Relaxed structures from a DFT study of these cases:
- Ti in place of one Mo atom in the top plane of the stepped Mo(321) surface
- Ti in place of one Mo atom 0.7 Å below the stepped Mo(321) surface
- Ti in place of one Mo atom 2.3 Å below the stepped Mo(321) surface
- Ti in place of one Mo atom 4.0 Å below the stepped Mo(321) surface

They can include metastable forms, forms that only their symmetry keeps from distorting, and reference structures, such as a clean host or a free molecule. Many lattices were held, and may come from another functional. Learned potentials proposed many of the starting structures, and made any amorphous part.

A slab (38 Mo and 1 Ti atoms), relaxed in rev-vdW-DF2 with the first 12 atoms held:
39
Lattice="8.1806 0 0 -3.6358 6.802 0 0 0 23.6" pbc="T T F"
Mo 0.909 1.943 5.5
Mo 3.636 1.943 5.5
Mo 6.363 1.943 5.5
Mo 0 4.373 6.341
Mo 2.727 4.373 6.341
Mo 5.454 4.373 6.341
Mo 0 0 7.183
Mo 2.727 0 7.183
Mo 5.454 0 7.183
Mo -0.909 2.429 8.025
Mo 1.818 2.429 8.025
Mo 4.545 2.429 8.025
Mo -1.851 4.843 8.81
Mo 0.875 4.846 8.808
Mo 3.607 4.843 8.81
Mo 0.878 0.469 9.679
Mo 3.608 0.467 9.686
Mo 6.332 0.468 9.683
Mo -0.01 2.905 10.518
Mo 2.713 2.905 10.524
Mo 5.445 2.91 10.532
Mo -0.908 5.339 11.369
Mo 1.826 5.338 11.369
Mo 4.547 5.342 11.375
Mo 4.545 0.948 12.226
Mo 1.822 0.963 12.223
Mo 7.278 0.959 12.231
Mo 3.628 3.391 13.045
Mo 6.355 3.386 13.036
Mo 0.883 3.397 13.068
Mo -2.755 5.807 13.923
Mo -0.017 5.831 13.899
Mo 2.696 5.821 13.911
Mo -0.064 1.416 14.641
Mo 2.658 1.414 14.633
Mo 5.393 1.455 14.646
Mo 1.8 3.836 15.355
Mo 4.477 3.843 15.364
Ti -0.966 3.86 15.465

A slab (38 Mo and 1 Ti atoms), relaxed in rev-vdW-DF2 with the first 12 atoms held:
39
Lattice="8.1806 0 0 -3.6358 6.802 0 0 0 23.6" pbc="T T F"
Mo 0.909 1.943 5.5
Mo 3.636 1.943 5.5
Mo 6.363 1.943 5.5
Mo 0 4.373 6.341
Mo 2.727 4.373 6.341
Mo 5.454 4.373 6.341
Mo 0 0 7.183
Mo 2.727 0 7.183
Mo 5.454 0 7.183
Mo -0.909 2.429 8.025
Mo 1.818 2.429 8.025
Mo 4.545 2.429 8.025
Mo -1.851 4.846 8.804
Mo 0.877 4.846 8.811
Mo 3.599 4.848 8.812
Mo 0.881 0.467 9.678
Mo 3.608 0.465 9.685
Mo 6.337 0.472 9.687
Mo -0.017 2.911 10.518
Mo 2.712 2.907 10.515
Mo 5.437 2.913 10.52
Mo -0.905 5.341 11.369
Mo 1.816 5.331 11.379
Mo 4.551 5.338 11.369
Mo 1.809 0.968 12.241
Mo 4.55 0.968 12.215
Mo 7.271 0.956 12.223
Mo 0.903 3.387 13.049
Mo 3.635 3.406 13.044
Mo -1.8 3.383 13.062
Mo -2.743 5.813 13.886
Mo -0.028 5.82 13.919
Mo 2.696 5.845 13.901
Mo 2.695 1.438 14.63
Mo 5.352 1.449 14.623
Ti -0.074 1.415 14.735
Mo 1.763 3.829 15.362
Mo -0.945 3.894 15.384
Mo 4.494 3.877 15.367

A slab (38 Mo and 1 Ti atoms), relaxed in rev-vdW-DF2 with the first 12 atoms held:
39
Lattice="8.1806 0 0 -3.6358 6.802 0 0 0 23.6" pbc="T T F"
Mo 0.909 1.943 5.5
Mo 3.636 1.943 5.5
Mo 6.363 1.943 5.5
Mo 0 4.373 6.341
Mo 2.727 4.373 6.341
Mo 5.454 4.373 6.341
Mo 0 0 7.183
Mo 2.727 0 7.183
Mo 5.454 0 7.183
Mo -0.909 2.429 8.025
Mo 1.818 2.429 8.025
Mo 4.545 2.429 8.025
Mo -1.854 4.846 8.809
Mo 0.875 4.845 8.803
Mo 3.601 4.847 8.808
Mo 0.877 0.467 9.676
Mo 3.603 0.459 9.686
Mo 6.331 0.467 9.68
Mo -0.014 2.907 10.522
Mo 2.713 2.906 10.514
Mo 5.434 2.903 10.518
Mo -0.902 5.346 11.362
Mo 1.819 5.339 11.37
Mo 4.546 5.344 11.382
Mo 1.824 0.951 12.227
Mo 4.556 0.965 12.232
Mo 7.279 0.955 12.219
Mo 0.92 3.387 13.039
Mo 3.62 3.39 13.046
Ti 6.365 3.392 13.036
Mo -2.757 5.804 13.923
Mo -0.033 5.793 13.917
Mo 2.692 5.813 13.925
Mo -0.089 1.441 14.624
Mo 2.647 1.429 14.632
Mo 5.372 1.42 14.641
Mo 4.527 3.826 15.344
Mo -0.891 3.843 15.393
Mo 1.743 3.832 15.397

A slab (38 Mo and 1 Ti atoms), relaxed in rev-vdW-DF2 with the first 12 atoms held:
39
Lattice="8.1806 0 0 -3.6358 6.802 0 0 0 23.6" pbc="T T F"
Mo 0.909 1.943 5.5
Mo 3.636 1.943 5.5
Mo 6.363 1.943 5.5
Mo 0 4.373 6.341
Mo 2.727 4.373 6.341
Mo 5.454 4.373 6.341
Mo 0 0 7.183
Mo 2.727 0 7.183
Mo 5.454 0 7.183
Mo -0.909 2.429 8.025
Mo 1.818 2.429 8.025
Mo 4.545 2.429 8.025
Mo -1.854 4.848 8.815
Mo 0.874 4.846 8.805
Mo 3.601 4.844 8.807
Mo 0.887 0.471 9.677
Mo 3.607 0.469 9.676
Mo 6.336 0.464 9.688
Mo -0.015 2.903 10.518
Mo 2.716 2.917 10.524
Mo 5.443 2.899 10.514
Mo -0.893 5.339 11.379
Mo 1.804 5.341 11.371
Ti 4.545 5.339 11.367
Mo 1.822 0.95 12.216
Mo 4.553 0.962 12.224
Mo 7.279 0.961 12.226
Mo 6.367 3.389 13.044
Mo 0.912 3.391 13.05
Mo 3.638 3.389 13.05
Mo -2.744 5.823 13.93
Mo -0.023 5.816 13.927
Mo 2.713 5.816 13.905
Mo -0.063 1.438 14.635
Mo 5.383 1.437 14.637
Mo 2.669 1.453 14.629
Mo -0.942 3.84 15.377
Mo 1.783 3.846 15.375
Mo 4.524 3.843 15.379
